Relaxed structures: Fm-3m NaI(100) on P21/c CaTiSiO5(100)

6 cells of NaI(100) on 2 of CaTiSiO5(100), with [011] along [010]; the film is strained by +3.6% and −3.6% in the plane and +0.3% along its normal. The learned potential PET-MAD placed the film on the substrate, for up to three pairs of terminations. DFT then relaxed up to 6 Å on each side of the interface, with the rest of the substrate held and the rest of the film rigid, and the same atoms of each slab alone.

The interface (32 Ca, 36 I, 36 Na, 160 O, 32 Si and 32 Ti atoms), relaxed in r2SCAN+rVV10:
328
Lattice="0 8.7017 0 -14.0239 0 0 0 0 56" pbc="T T F"
O -13.825 1.559 7.251
O -6.814 1.559 7.251
O -10.316 2.79 7.25
O -3.304 2.79 7.25
O -8.151 4.604 7.687
O -1.139 4.604 7.687
O -11.658 8.45 7.689
O -4.646 8.45 7.689
O -12.858 5.968 7.79
O -5.847 5.968 7.79
O -9.352 7.085 7.791
O -2.34 7.085 7.791
Ca -9.203 0.829 7.965
Ca -2.191 0.829 7.965
Ca -12.71 3.523 7.965
Ca -5.699 3.523 7.965
Si -12.997 0.584 8.201
Si -5.985 0.584 8.201
Si -9.489 3.767 8.2
Si -2.477 3.767 8.2
Ti -7.694 6.336 8.302
Ti -0.682 6.336 8.302
Ti -11.2 6.716 8.302
Ti -4.189 6.716 8.302
O -10.574 4.867 8.798
O -3.562 4.867 8.798
O -7.069 8.186 8.803
O -0.057 8.186 8.803
O -12.356 1.575 9.358
O -5.344 1.575 9.358
O -8.848 2.78 9.361
O -1.837 2.78 9.361
O -7.887 5.946 10.096
O -0.875 5.946 10.096
O -11.392 7.106 10.096
O -4.38 7.106 10.096
O -9.537 0.313 10.521
O -2.525 0.313 10.521
O -13.043 4.038 10.52
O -6.031 4.038 10.52
Ti -12.503 2.189 11.148
Ti -8.997 2.162 11.149
Ti -5.491 2.189 11.148
Ti -1.985 2.162 11.149
O -7.263 1.561 11.234
O -0.251 1.561 11.234
O -10.769 2.789 11.232
O -3.757 2.789 11.232
Si -7.223 4.906 11.208
Si -0.211 4.906 11.208
Ca -10.742 5.022 11.2
Ca -3.73 5.022 11.2
Ca -7.238 8.029 11.2
Ca -0.226 8.029 11.2
Si -10.729 8.146 11.208
Si -3.717 8.146 11.208
O -11.95 0.327 11.808
O -4.938 0.327 11.808
O -8.444 4.024 11.81
O -1.432 4.024 11.81
O -13.612 5.953 12.285
O -6.6 5.953 12.285
O -10.106 7.1 12.285
O -3.094 7.1 12.285
O -9.229 1.602 13.076
O -2.217 1.602 13.076
O -12.735 2.749 13.076
O -5.723 2.749 13.076
O -10.875 4.681 13.561
O -3.863 4.681 13.561
O -7.369 8.371 13.561
O -0.357 8.371 13.561
Si -8.569 0.595 14.182
Si -1.557 0.595 14.182
Ca -12.059 0.704 14.177
Ca -5.047 0.704 14.177
Ca -8.553 3.647 14.177
Ca -1.541 3.647 14.177
Si -12.074 3.756 14.182
Si -5.063 3.756 14.182
O -8.565 5.907 14.174
O -1.553 5.907 14.174
Ti -13.819 6.531 14.177
Ti -10.313 6.522 14.177
Ti -6.807 6.531 14.177
Ti -3.301 6.522 14.177
O -12.071 7.146 14.174
O -5.059 7.146 14.174
O -13.273 4.685 14.8
O -6.261 4.685 14.8
O -9.767 8.368 14.8
O -2.755 8.368 14.8
O -7.915 1.603 15.29
O -0.903 1.603 15.29
O -11.421 2.748 15.29
O -4.409 2.748 15.29
O -10.535 5.954 16.066
O -3.523 5.954 16.066
O -7.029 7.099 16.066
O -0.017 7.099 16.066
O -12.189 0.334 16.555
O -5.177 0.334 16.555
O -8.683 4.017 16.555
O -1.671 4.017 16.555
O -9.884 1.556 17.181
O -2.873 1.556 17.181
Ti -11.643 2.18 17.178
Ti -8.137 2.171 17.178
Ti -4.631 2.18 17.178
Ti -1.125 2.171 17.178
O -13.39 2.795 17.181
O -6.378 2.795 17.181
Si -9.881 4.946 17.174
Si -2.869 4.946 17.174
Ca -13.403 5.055 17.178
Ca -6.391 5.055 17.178
Ca -9.897 7.998 17.178
Ca -2.885 7.998 17.178
Si -13.387 8.107 17.174
Si -6.375 8.107 17.174
O -7.575 0.331 17.794
O -0.563 0.331 17.794
O -11.081 4.02 17.794
O -4.069 4.02 17.794
O -9.221 5.953 18.279
O -2.209 5.953 18.279
O -12.727 7.1 18.279
O -5.715 7.1 18.279
O -11.85 1.602 19.07
O -4.838 1.602 19.07
O -8.344 2.749 19.07
O -1.331 2.749 19.07
O -13.495 4.681 19.556
O -6.483 4.681 19.556
O -9.989 8.371 19.556
O -2.978 8.371 19.556
Si -11.189 0.595 20.176
Si -4.177 0.595 20.176
Ca -7.667 0.704 20.171
Ca -0.655 0.704 20.171
Ca -11.173 3.647 20.171
Ca -4.162 3.647 20.171
Si -7.683 3.756 20.176
Si -0.671 3.756 20.176
O -11.186 5.907 20.168
O -4.174 5.907 20.168
Ti -12.934 6.522 20.171
Ti -9.428 6.531 20.171
Ti -5.922 6.522 20.171
Ti -2.416 6.531 20.171
O -7.68 7.146 20.168
O -0.668 7.146 20.168
O -8.882 4.685 20.794
O -1.87 4.685 20.794
O -12.388 8.368 20.794
O -5.376 8.368 20.794
O -10.536 1.603 21.284
O -3.523 1.603 21.284
O -7.029 2.748 21.284
O -0.018 2.748 21.284
O -13.156 5.954 22.06
O -6.144 5.954 22.06
O -9.65 7.099 22.06
O -2.638 7.099 22.06
O -7.798 0.334 22.549
O -0.785 0.334 22.549
O -11.303 4.017 22.549
O -4.292 4.017 22.549
O -12.505 1.556 23.175
O -5.493 1.556 23.175
Ti -10.757 2.171 23.172
Ti -7.251 2.18 23.172
Ti -3.745 2.171 23.172
Ti -0.239 2.18 23.172
O -8.999 2.795 23.175
O -1.987 2.795 23.175
Si -12.502 4.946 23.168
Si -5.49 4.946 23.168
Ca -9.012 5.055 23.172
Ca -2 5.055 23.172
Ca -12.518 7.998 23.172
Ca -5.506 7.998 23.172
Si -8.996 8.107 23.168
Si -1.984 8.107 23.168
O -10.196 0.331 23.788
O -3.184 0.331 23.788
O -13.702 4.02 23.788
O -6.69 4.02 23.788
O -11.842 5.953 24.273
O -4.83 5.953 24.273
O -8.336 7.1 24.273
O -1.324 7.1 24.273
O -7.485 1.611 25.058
O -0.46 1.619 25.068
O -10.979 2.729 25.062
O -3.98 2.745 25.062
O -2.12 4.684 25.512
O -5.623 8.373 25.537
O -9.116 4.646 25.607
O -12.611 8.416 25.61
Si -6.842 0.564 26.124
Ca -3.333 0.683 26.131
Ca -6.808 3.682 26.14
Si -3.329 3.793 26.125
O -13.807 5.929 26.096
O -6.801 5.907 26.112
O -10.3 7.119 26.119
O -3.301 7.158 26.117
Si -13.851 0.604 26.173
Ca -10.348 0.638 26.162
Ca -13.909 3.707 26.181
Si -10.357 3.752 26.161
Ti -12.073 6.492 26.217
Ti -8.561 6.543 26.217
Ti -5.059 6.501 26.206
Ti -1.561 6.561 26.183
O -11.548 4.633 26.84
O -4.518 4.656 26.822
O -8.03 8.404 26.827
O -1.022 8.411 26.831
O -6.164 1.617 27.215
O -2.639 2.75 27.22
O -13.282 1.694 27.295
O -9.755 2.662 27.266
O -1.695 5.912 27.93
O -12.196 7.058 28.021
O -5.222 7.087 28.002
O -8.674 6.011 28.05
O -3.482 0.486 28.518
O -6.955 3.897 28.562
O -10.446 0.362 28.719
O -13.976 3.983 28.721
Ti -6.358 1.993 29.009
Ti -2.896 2.365 29.019
Ti -13.422 2.04 29.126
Ti -9.874 2.31 29.078
Si -4.562 8.092 29.135
Si -8.072 4.958 29.172
Si -1.171 5.009 29.205
Si -11.66 8.047 29.232
Ca -1.357 7.999 29.285
Ca -11.799 5.047 29.386
Ca -4.819 5.114 29.443
Ca -8.22 7.959 29.405
O -8.158 1.656 29.5
O -4.706 2.704 29.496
O -5.914 0.238 29.604
O -12.994 0.275 29.555
O -1.242 1.683 29.578
O -11.688 2.659 29.566
O -9.432 4.086 29.555
O -2.502 4.109 29.599
O -3.725 7.11 30.078
O -7.307 5.903 30.22
O -0.724 6.093 30.27
O -11.156 7.024 30.344
Na -2.235 6.466 32.093
I -13.525 4.095 32.52
Na -6.904 6.337 32.51
I -8.977 0.013 32.565
Na -11.408 6.637 32.601
I -4.492 4.367 32.665
I -13.919 8.594 32.82
I -4.419 0.173 32.868
I -9.197 4.205 32.92
Na -11.448 1.955 32.988
Na -2.014 2.18 32.963
Na -6.768 2.19 33.07
Na -13.735 4.36 35.898
I -11.43 6.531 35.898
I -6.769 6.52 35.892
I -2.084 6.465 35.908
I -11.44 2.106 36.044
I -2.069 2.211 36.029
Na -9.116 4.351 36.023
Na -4.426 4.385 35.991
Na -13.834 8.641 35.987
Na -9.069 8.662 35.994
Na -4.379 8.659 35.976
I -6.755 2.169 36.086
Na -11.433 2.157 39.182
Na -6.758 2.157 39.182
Na -2.084 2.157 39.182
I -13.77 4.332 39.182
I -9.096 4.332 39.182
I -4.421 4.332 39.182
Na -11.433 6.508 39.182
Na -6.758 6.508 39.182
Na -2.084 6.508 39.182
I -13.77 8.683 39.182
I -9.096 8.683 39.182
I -4.421 8.683 39.182
I -11.433 2.157 42.382
I -6.758 2.157 42.382
I -2.084 2.157 42.382
Na -13.77 4.332 42.382
Na -9.096 4.332 42.382
Na -4.421 4.332 42.382
I -11.433 6.508 42.382
I -6.758 6.508 42.382
I -2.084 6.508 42.382
Na -13.77 8.683 42.382
Na -9.096 8.683 42.382
Na -4.421 8.683 42.382
I -13.768 4.332 45.539
I -9.093 4.332 45.539
I -4.418 4.332 45.539
I -13.768 8.683 45.539
I -9.093 8.683 45.539
I -4.418 8.683 45.539
Na -11.421 2.161 45.606
Na -6.746 2.161 45.606
Na -2.071 2.161 45.606
Na -11.421 6.512 45.606
Na -6.746 6.512 45.606
Na -2.071 6.512 45.606
Na -13.763 4.332 48.639
Na -9.089 4.332 48.639
Na -4.414 4.332 48.639
Na -13.763 8.683 48.639
Na -9.089 8.683 48.639
Na -4.414 8.683 48.639
I -11.427 2.155 48.817
I -6.752 2.155 48.817
I -2.078 2.155 48.817
I -11.427 6.506 48.817
I -6.752 6.506 48.817
I -2.078 6.506 48.817

The strained slab of Fm-3m NaI(100) alone (36 I and 36 Na atoms), relaxed in r2SCAN+rVV10:
72
Lattice="0 8.7017 0 -14.0239 0 0 0 0 30.24" pbc="T T F"
I -13.768 0.011 7.092
I -9.09 0.003 7.091
I -4.413 0.008 7.088
I -13.762 4.362 7.093
I -9.087 4.356 7.088
I -4.412 4.358 7.09
Na -11.418 2.181 7.269
Na -6.753 2.185 7.269
Na -2.076 2.177 7.271
Na -11.425 6.531 7.268
Na -6.749 6.539 7.271
Na -2.083 6.528 7.27
Na -13.762 0.007 10.289
Na -9.092 0.008 10.296
Na -4.419 0.006 10.292
Na -13.767 4.361 10.287
Na -9.087 4.356 10.29
Na -4.401 4.357 10.294
I -11.428 2.186 10.361
I -6.753 2.183 10.363
I -2.08 2.185 10.363
I -11.428 6.536 10.361
I -6.754 6.532 10.362
I -2.08 6.536 10.361
I -13.768 0.01 13.518
I -9.094 0.01 13.518
I -4.419 0.01 13.518
Na -11.431 2.185 13.518
Na -6.756 2.185 13.518
Na -2.082 2.185 13.518
I -13.768 4.361 13.518
I -9.094 4.361 13.518
I -4.419 4.361 13.518
Na -11.431 6.536 13.518
Na -6.756 6.536 13.518
Na -2.082 6.536 13.518
Na -13.768 0.01 16.717
Na -9.094 0.01 16.717
Na -4.419 0.01 16.717
I -11.431 2.185 16.717
I -6.756 2.185 16.717
I -2.082 2.185 16.717
Na -13.768 4.361 16.717
Na -9.094 4.361 16.717
Na -4.419 4.361 16.717
I -11.431 6.536 16.717
I -6.756 6.536 16.717
I -2.082 6.536 16.717
I -13.766 0.01 19.874
I -9.091 0.01 19.874
I -4.416 0.01 19.874
Na -11.419 2.19 19.942
Na -6.744 2.19 19.942
Na -2.07 2.19 19.942
I -13.766 4.361 19.874
I -9.091 4.361 19.874
I -4.416 4.361 19.874
Na -11.419 6.541 19.942
Na -6.744 6.541 19.942
Na -2.07 6.541 19.942
Na -13.761 0.01 22.974
Na -9.087 0.01 22.974
Na -4.412 0.01 22.974
Na -13.761 4.361 22.974
Na -9.087 4.361 22.974
Na -4.412 4.361 22.974
I -11.425 2.184 23.153
I -6.75 2.184 23.153
I -2.076 2.184 23.153
I -11.425 6.535 23.153
I -6.75 6.535 23.153
I -2.076 6.535 23.153

The interface (32 Ca, 36 I, 36 Na, 160 O, 32 Si and 32 Ti atoms), relaxed in r2SCAN+rVV10:
328
Lattice="0 8.7017 0 -14.0239 0 0 0 0 56" pbc="T T F"
O -8.121 5.907 7.239
O -1.109 5.907 7.239
O -11.621 7.143 7.236
O -4.609 7.143 7.236
O -9.455 0.252 7.678
O -2.443 0.252 7.678
O -12.963 4.1 7.679
O -5.951 4.1 7.679
O -7.154 1.618 7.783
O -0.142 1.618 7.783
O -10.66 2.733 7.783
O -3.648 2.733 7.783
Ca -10.519 5.179 7.954
Ca -3.507 5.179 7.954
Ca -7.016 7.874 7.955
Ca -0.004 7.874 7.955
Si -7.292 4.934 8.189
Si -0.28 4.934 8.189
Si -10.796 8.118 8.188
Si -3.784 8.118 8.188
Ti -9.004 1.986 8.295
Ti -1.991 1.986 8.295
Ti -12.51 2.365 8.295
Ti -5.498 2.365 8.295
O -11.878 0.518 8.788
O -4.866 0.518 8.788
O -8.373 3.833 8.792
O -1.361 3.833 8.792
O -13.663 5.928 9.346
O -6.651 5.928 9.346
O -10.155 7.129 9.348
O -3.143 7.129 9.348
O -9.195 1.597 10.09
O -2.183 1.597 10.09
O -12.7 2.753 10.09
O -5.688 2.753 10.09
O -10.844 4.66 10.514
O -3.832 4.66 10.514
O -7.339 8.393 10.513
O -0.327 8.393 10.513
Ti -13.804 6.543 11.136
Ti -10.298 6.509 11.137
Ti -6.792 6.543 11.136
Ti -3.286 6.509 11.137
Si -8.533 0.556 11.203
Si -1.521 0.556 11.203
Ca -12.044 0.671 11.19
Ca -5.032 0.671 11.19
Ca -8.54 3.678 11.189
Ca -1.528 3.678 11.189
Si -12.038 3.796 11.202
Si -5.027 3.796 11.202
O -8.57 5.911 11.219
O -1.558 5.911 11.219
O -12.076 7.141 11.217
O -5.064 7.141 11.217
O -13.26 4.679 11.8
O -6.248 4.679 11.8
O -9.754 8.374 11.802
O -2.742 8.374 11.802
O -7.915 1.603 12.283
O -0.903 1.603 12.283
O -11.421 2.748 12.283
O -4.409 2.748 12.283
O -10.535 5.954 13.059
O -3.523 5.954 13.059
O -7.029 7.099 13.059
O -0.017 7.099 13.059
O -12.189 0.334 13.549
O -5.177 0.334 13.549
O -8.683 4.017 13.549
O -1.671 4.017 13.549
O -9.884 1.556 14.175
O -2.873 1.556 14.175
Ti -11.643 2.18 14.172
Ti -8.137 2.171 14.172
Ti -4.631 2.18 14.172
Ti -1.125 2.171 14.172
O -13.39 2.795 14.175
O -6.378 2.795 14.175
Si -9.881 4.946 14.167
Si -2.869 4.946 14.167
Ca -13.403 5.055 14.172
Ca -6.391 5.055 14.172
Ca -9.897 7.998 14.172
Ca -2.885 7.998 14.172
Si -13.387 8.107 14.167
Si -6.375 8.107 14.167
O -7.575 0.331 14.787
O -0.563 0.331 14.787
O -11.081 4.02 14.787
O -4.069 4.02 14.787
O -9.221 5.953 15.273
O -2.209 5.953 15.273
O -12.727 7.1 15.273
O -5.715 7.1 15.273
O -11.85 1.602 16.063
O -4.838 1.602 16.063
O -8.344 2.749 16.063
O -1.331 2.749 16.063
O -13.495 4.681 16.549
O -6.483 4.681 16.549
O -9.989 8.371 16.549
O -2.978 8.371 16.549
Si -11.189 0.595 17.169
Si -4.177 0.595 17.169
Ca -7.667 0.704 17.164
Ca -0.655 0.704 17.164
Ca -11.173 3.647 17.164
Ca -4.162 3.647 17.164
Si -7.683 3.756 17.169
Si -0.671 3.756 17.169
O -11.186 5.907 17.162
O -4.174 5.907 17.162
Ti -12.934 6.522 17.165
Ti -9.428 6.531 17.165
Ti -5.922 6.522 17.165
Ti -2.416 6.531 17.165
O -7.68 7.146 17.162
O -0.668 7.146 17.162
O -8.882 4.685 17.787
O -1.87 4.685 17.787
O -12.388 8.368 17.787
O -5.376 8.368 17.787
O -10.536 1.603 18.277
O -3.523 1.603 18.277
O -7.029 2.748 18.277
O -0.018 2.748 18.277
O -13.156 5.954 19.053
O -6.144 5.954 19.053
O -9.65 7.099 19.053
O -2.638 7.099 19.053
O -7.798 0.334 19.543
O -0.785 0.334 19.543
O -11.303 4.017 19.543
O -4.292 4.017 19.543
O -12.505 1.556 20.169
O -5.493 1.556 20.169
Ti -10.757 2.171 20.166
Ti -7.251 2.18 20.166
Ti -3.745 2.171 20.166
Ti -0.239 2.18 20.166
O -8.999 2.795 20.169
O -1.987 2.795 20.169
Si -12.502 4.946 20.161
Si -5.49 4.946 20.161
Ca -9.012 5.055 20.166
Ca -2 5.055 20.166
Ca -12.518 7.998 20.166
Ca -5.506 7.998 20.166
Si -8.996 8.107 20.161
Si -1.984 8.107 20.161
O -10.196 0.331 20.781
O -3.184 0.331 20.781
O -13.702 4.02 20.781
O -6.69 4.02 20.781
O -11.842 5.953 21.267
O -4.83 5.953 21.267
O -8.336 7.1 21.267
O -1.324 7.1 21.267
O -7.458 1.602 22.058
O -0.446 1.602 22.058
O -10.964 2.749 22.058
O -3.952 2.749 22.058
O -9.104 4.681 22.543
O -2.092 4.681 22.543
O -12.61 8.371 22.543
O -5.598 8.371 22.543
Si -13.81 0.595 23.163
Si -6.798 0.595 23.163
Ca -10.288 0.704 23.158
Ca -3.276 0.704 23.158
Ca -13.794 3.647 23.158
Ca -6.782 3.647 23.158
Si -10.304 3.756 23.163
Si -3.292 3.756 23.163
O -13.807 5.907 23.155
O -6.795 5.907 23.155
Ti -12.049 6.531 23.159
Ti -8.543 6.522 23.159
Ti -5.037 6.531 23.159
Ti -1.531 6.522 23.159
O -10.301 7.146 23.155
O -3.289 7.146 23.155
O -11.503 4.685 23.782
O -4.491 4.685 23.782
O -7.997 8.368 23.782
O -0.985 8.368 23.782
O -13.156 1.603 24.271
O -6.144 1.603 24.271
O -9.65 2.748 24.271
O -2.638 2.748 24.271
O -8.791 5.96 25.044
O -12.284 7.076 25.049
O -5.288 7.093 25.047
O -1.766 5.967 25.055
O -3.433 0.332 25.498
O -6.935 4.019 25.53
O -10.424 0.287 25.606
O -13.925 4.059 25.594
O -8.116 1.553 26.109
O -1.098 1.57 26.094
O -11.614 2.763 26.115
O -4.617 2.805 26.114
Si -8.156 4.912 26.113
Ca -4.649 5.03 26.122
Ca -8.124 8.03 26.133
Si -4.641 8.143 26.111
Ti -13.392 2.138 26.207
Ti -6.375 2.146 26.2
Ti -9.876 2.191 26.213
Ti -2.877 2.209 26.178
Si -1.14 4.948 26.162
Ca -11.671 4.983 26.157
Si -11.668 8.096 26.155
Ca -1.203 8.05 26.173
O -12.861 0.276 26.831
O -5.832 0.298 26.81
O -9.346 4.053 26.816
O -2.335 4.057 26.821
O -7.485 5.965 27.207
O -3.949 7.098 27.204
O -0.565 6.033 27.287
O -11.079 6.998 27.263
O -3.015 1.555 27.921
O -9.988 1.661 28.047
O -13.515 2.712 28.008
O -6.538 2.723 28.002
O -4.797 4.83 28.51
O -8.273 8.245 28.557
O -11.763 4.698 28.737
O -1.273 8.321 28.698
Ti -7.674 6.339 29.003
Ti -4.209 6.711 29
Si -5.875 3.733 29.129
Ti -0.718 6.383 29.117
Ti -11.194 6.649 29.079
Si -9.394 0.6 29.165
Si -2.486 0.646 29.19
Si -12.987 3.684 29.235
Ca -2.671 3.638 29.297
Ca -13.117 0.684 29.35
Ca -6.142 0.754 29.436
Ca -9.528 3.603 29.408
O -9.473 6.002 29.505
O -6.02 7.047 29.478
O -10.755 8.429 29.538
O -7.228 4.583 29.593
O -0.292 4.621 29.56
O -2.562 6.026 29.56
O -13.01 7.003 29.561
O -3.821 8.455 29.589
O -5.036 2.754 30.075
O -8.64 1.539 30.227
O -2.026 1.723 30.256
O -12.516 2.644 30.345
Na -3.62 2.03 32.054
Na -8.315 1.918 32.529
I -0.968 8.34 32.52
Na -12.852 2.216 32.588
I -10.401 4.298 32.56
I -5.904 8.629 32.647
I -1.347 4.161 32.806
I -5.897 4.4 32.898
I -10.642 8.489 32.9
Na -12.883 6.227 32.969
Na -3.486 6.422 32.988
Na -8.208 6.466 33.065
I -8.234 2.043 35.9
I -3.542 1.994 35.911
I -12.894 2.064 35.889
Na -1.175 8.587 35.891
Na -10.528 4.192 35.987
Na -5.849 4.181 35.989
Na -1.273 4.169 35.984
I -12.9 6.337 36.033
I -3.536 6.437 36.041
Na -10.586 8.581 36.015
Na -5.885 8.617 35.992
I -8.221 6.407 36.084
Na -12.896 2.037 39.181
Na -8.221 2.037 39.181
Na -3.547 2.037 39.181
I -10.559 4.213 39.181
I -5.884 4.213 39.181
I -1.209 4.213 39.181
Na -12.896 6.388 39.181
Na -8.221 6.388 39.181
Na -3.547 6.388 39.181
I -10.559 8.564 39.181
I -5.884 8.564 39.181
I -1.209 8.564 39.181
I -12.896 2.037 42.38
I -8.221 2.037 42.38
I -3.547 2.037 42.38
Na -10.559 4.213 42.38
Na -5.884 4.213 42.38
Na -1.209 4.213 42.38
I -12.896 6.388 42.38
I -8.221 6.388 42.38
I -3.547 6.388 42.38
Na -10.559 8.564 42.38
Na -5.884 8.564 42.38
Na -1.209 8.564 42.38
I -10.556 4.213 45.538
I -5.881 4.213 45.538
I -1.207 4.213 45.538
I -10.556 8.564 45.538
I -5.881 8.564 45.538
I -1.207 8.564 45.538
Na -12.884 2.042 45.605
Na -8.209 2.042 45.605
Na -3.534 2.042 45.605
Na -12.884 6.393 45.605
Na -8.209 6.393 45.605
Na -3.534 6.393 45.605
Na -10.552 4.213 48.638
Na -5.877 4.213 48.638
Na -1.202 4.213 48.638
Na -10.552 8.564 48.638
Na -5.877 8.564 48.638
Na -1.202 8.564 48.638
I -12.89 2.036 48.816
I -8.215 2.036 48.816
I -3.541 2.036 48.816
I -12.89 6.387 48.816
I -8.215 6.387 48.816
I -3.541 6.387 48.816
